Relaxed structures from a DFT study of P at the Σ11 (113)[1-10] symmetric tilt grain boundary in fcc Cu

They can include metastable forms and reference structures, such as a clean host or a free molecule. Learned potentials proposed many of the starting structures, and made any amorphous part.

A bicrystal and its third vector (Cu175P), relaxed in r2SCAN:
176
Lattice="5.0567 -8.3857 -0.0001 5.0567 8.3857 0.0009 0.0019 0.0013 24.0169" pbc="T T T"
Cu 5.696 -6.268 -0.001
Cu 1.903 -2.077 -0.002
Cu 4.432 -2.075 -0.001
Cu 6.96 -2.074 0
Cu 3.167 2.118 0
Cu 5.696 2.118 0
Cu 8.224 2.118 0
Cu 4.43 6.31 0
Cu 3.169 -3.995 1.193
Cu 5.697 -3.994 1.195
Cu 1.903 0.198 1.195
Cu 4.432 0.199 1.194
Cu 6.96 0.2 1.196
Cu 9.488 0.199 1.194
Cu 3.166 4.392 1.195
Cu 5.694 4.391 1.194
Cu 4.433 -5.911 2.202
Cu 3.169 -1.719 2.201
Cu 5.697 -1.718 2.204
Cu 8.225 -1.718 2.205
Cu 1.904 2.474 2.204
Cu 4.433 2.474 2.203
Cu 6.961 2.475 2.207
Cu 5.696 6.666 2.203
Cu 4.433 -3.623 3.326
Cu 6.962 -3.622 3.327
Cu 0.641 0.572 3.327
Cu 3.17 0.571 3.326
Cu 5.698 0.573 3.328
Cu 8.226 0.573 3.329
Cu 4.434 4.763 3.326
Cu 6.962 4.764 3.325
Cu 5.7 -5.532 4.373
Cu 1.907 -1.341 4.371
Cu 4.434 -1.34 4.372
Cu 6.963 -1.34 4.375
Cu 3.17 2.853 4.373
Cu 5.696 2.854 4.378
Cu 8.23 2.854 4.378
Cu 4.436 7.046 4.373
Cu 3.172 -3.24 5.471
Cu 5.698 -3.242 5.467
Cu 1.908 0.952 5.47
Cu 4.433 0.954 5.471
Cu 6.964 0.954 5.472
Cu 9.496 0.955 5.472
Cu 3.175 5.144 5.467
Cu 5.701 5.146 5.472
Cu 6.965 -5.15 6.534
Cu 4.441 -5.148 6.539
Cu 0.646 -0.955 6.529
Cu 3.172 -0.956 6.529
Cu 5.699 -0.952 6.526
Cu 8.233 -0.951 6.526
Cu 4.432 3.237 6.539
Cu 6.965 3.241 6.532
Cu 5.701 -7.054 7.635
Cu 1.909 -2.853 7.631
Cu 4.44 -2.86 7.629
Cu 6.967 -2.845 7.599
Cu 3.174 1.33 7.634
Cu 5.704 1.334 7.627
Cu 8.229 1.335 7.627
Cu 4.437 5.526 7.628
Cu 3.171 -4.769 8.682
Cu 5.697 -4.771 8.685
Cu 1.911 -0.573 8.682
Cu 4.443 -0.591 8.678
Cu 6.967 -0.582 8.679
Cu 9.492 -0.59 8.679
Cu 3.178 3.613 8.684
Cu 5.704 3.615 8.681
Cu 4.418 -6.695 9.797
Cu 3.175 -2.487 9.808
Cu 5.702 -2.487 9.81
Cu 8.233 -2.488 9.808
Cu 1.911 1.729 9.817
Cu 4.46 1.687 9.797
Cu 6.967 1.711 9.802
Cu 5.702 5.898 9.809
P 6.964 -4.392 10.75
Cu 4.442 -4.407 10.827
Cu 0.65 -0.208 10.811
Cu 3.171 -0.209 10.811
Cu 5.706 -0.213 10.816
Cu 8.228 -0.214 10.816
Cu 4.431 3.976 10.825
Cu 6.965 3.984 10.822
Cu 5.688 -6.343 12.018
Cu 1.916 -2.131 12.015
Cu 4.424 -2.103 12.029
Cu 6.972 -2.111 12.01
Cu 3.198 2.038 12.019
Cu 5.711 2.063 12.013
Cu 8.23 2.063 12.013
Cu 4.463 6.278 12.027
Cu 6.974 -4.404 13.095
Cu 4.418 -4.399 13.225
Cu 0.66 -0.2 13.211
Cu 3.175 -0.2 13.212
Cu 5.713 -0.211 13.21
Cu 8.238 -0.211 13.21
Cu 4.474 3.985 13.223
Cu 6.974 3.984 13.217
Cu 4.443 -6.676 14.218
Cu 3.177 -2.476 14.226
Cu 5.713 -2.49 14.214
Cu 8.232 -2.491 14.213
Cu 1.916 1.72 14.215
Cu 4.447 1.709 14.218
Cu 6.974 1.707 14.223
Cu 5.71 5.909 14.226
Cu 5.721 -4.767 15.311
Cu 1.915 -0.573 15.347
Cu 4.446 -0.578 15.343
Cu 6.973 -0.58 15.347
Cu 9.498 -0.577 15.344
Cu 3.168 3.619 15.311
Cu 3.177 -4.771 15.353
Cu 5.711 3.615 15.353
Cu 5.708 -7.047 16.388
Cu 1.914 -2.857 16.394
Cu 4.447 -2.86 16.388
Cu 6.972 -2.86 16.391
Cu 3.177 1.339 16.387
Cu 5.705 1.335 16.39
Cu 8.237 1.335 16.391
Cu 4.438 5.526 16.388
Cu 4.448 -5.147 17.479
Cu 6.97 -5.146 17.479
Cu 0.648 -0.956 17.488
Cu 3.178 -0.956 17.487
Cu 5.706 -0.958 17.488
Cu 8.234 -0.958 17.488
Cu 4.434 3.239 17.479
Cu 6.97 3.234 17.496
Cu 3.178 -3.241 18.545
Cu 5.705 -3.241 18.546
Cu 1.911 0.954 18.543
Cu 4.439 0.953 18.544
Cu 6.968 0.951 18.543
Cu 9.497 0.953 18.544
Cu 3.175 5.145 18.546
Cu 5.702 5.145 18.546
Cu 5.704 -5.532 19.639
Cu 1.91 -1.339 19.642
Cu 4.439 -1.34 19.643
Cu 6.967 -1.34 19.644
Cu 3.174 2.854 19.641
Cu 5.698 2.853 19.642
Cu 8.235 2.853 19.642
Cu 4.438 7.046 19.644
Cu 4.439 -3.621 20.69
Cu 6.966 -3.622 20.689
Cu 0.645 0.572 20.688
Cu 3.173 0.572 20.688
Cu 5.701 0.573 20.689
Cu 8.229 0.573 20.689
Cu 4.436 4.765 20.69
Cu 6.966 4.765 20.691
Cu 4.437 -5.91 21.812
Cu 3.173 -1.717 21.812
Cu 5.701 -1.717 21.813
Cu 8.228 -1.717 21.813
Cu 1.907 2.476 21.811
Cu 4.434 2.476 21.813
Cu 6.964 2.477 21.81
Cu 5.7 6.669 21.813
Cu 3.173 -3.993 22.821
Cu 5.701 -3.992 22.822
Cu 1.907 0.201 22.821
Cu 4.436 0.201 22.821
Cu 6.964 0.202 22.822
Cu 9.491 0.201 22.821
Cu 3.17 4.393 22.822
Cu 5.697 4.392 22.822

A bicrystal and its third vector (Cu65P), relaxed in r2SCAN:
66
Lattice="3.7926 -4.1928 -0.0011 3.7926 4.1928 0.0011 0.0001 0.0064 24.0751" pbc="T T T"
Cu 4.427 -2.064 -0.003
Cu 3.166 2.129 -0.001
Cu 1.898 0.206 1.193
Cu 4.428 0.206 1.196
Cu 6.952 0.206 1.196
Cu 3.161 -1.714 2.209
Cu 5.691 -1.715 2.205
Cu 4.429 2.478 2.211
Cu 0.635 0.571 3.33
Cu 3.161 0.571 3.33
Cu 5.691 0.572 3.338
Cu 1.898 -1.339 4.393
Cu 4.428 -1.342 4.382
Cu 3.161 2.851 4.383
Cu 3.165 -3.244 5.478
Cu 4.424 0.949 5.479
Cu 1.898 0.95 5.483
Cu 3.169 -0.957 6.551
Cu 5.691 -0.961 6.551
Cu 4.419 3.236 6.552
Cu 4.425 -2.872 7.65
Cu 5.69 1.333 7.62
Cu 3.163 1.321 7.651
Cu 1.897 -0.592 8.709
Cu 4.419 -0.604 8.709
Cu 6.961 -0.604 8.709
Cu 3.145 -2.525 9.832
Cu 1.898 1.709 9.846
Cu 4.444 1.667 9.834
Cu 0.637 -0.221 10.847
Cu 3.156 -0.22 10.847
P 5.69 -0.238 10.786
Cu 5.692 2.094 12.043
Cu 4.429 -2.114 12.058
Cu 3.164 2.077 12.06
Cu 5.695 -0.181 13.145
Cu 0.66 -0.188 13.253
Cu 3.145 -0.188 13.254
Cu 3.165 -2.466 14.247
Cu 4.431 1.728 14.249
Cu 1.902 1.738 14.261
Cu 4.44 -0.55 15.349
Cu 6.949 -0.55 15.349
Cu 1.902 -0.557 15.397
Cu 4.428 -2.834 16.426
Cu 3.169 1.359 16.428
Cu 5.695 1.357 16.429
Cu 3.174 -0.931 17.522
Cu 5.695 -0.932 17.517
Cu 4.423 3.262 17.523
Cu 3.167 -3.217 18.586
Cu 1.902 0.976 18.589
Cu 4.431 0.976 18.587
Cu 1.902 -1.314 19.681
Cu 4.432 -1.314 19.687
Cu 3.165 2.879 19.688
Cu 0.638 0.598 20.741
Cu 3.167 0.598 20.741
Cu 5.695 0.597 20.736
Cu 3.165 -1.692 21.862
Cu 5.695 -1.694 21.866
Cu 4.431 2.5 21.863
Cu 1.903 0.224 22.876
Cu 4.432 0.225 22.876
Cu 6.958 0.225 22.876
Cu 1.9 -2.058 24.072
